Relaxed crystal structures

IO3 (P-1), relaxed in optB88-vdW:
{"group": "P-1", "cell": {"a": 5.046, "b": 6.827, "c": 6.882, "alpha": 98.23, "beta": 96.35, "gamma": 105.38}, "sites": [["I", "2i", 0.0034, 0.1722, 0.173], ["I", "2i", 0.2004, 0.3408, 0.7233], ["O", "2i", 0.1597, 0.7025, 0.3498], ["O", "2i", 0.2079, 0.0428, 0.6985], ["O", "2i", 0.2153, 0.3703, 0.0238], ["O", "2i", 0.2252, 0.9832, 0.0855], ["O", "2i", 0.2583, 0.6869, 0.7956], ["O", "2i", 0.2675, 0.2964, 0.3955]]}

WSe2 (P63/mmc), relaxed in optB88-vdW:
{"group": "P6_3/mmc", "cell": {"a": 3.33, "c": 13.234}, "sites": [["W", "2c", "1/3", "2/3", 0.25], ["Se", "4f", "1/3", "2/3", 0.6226]]}
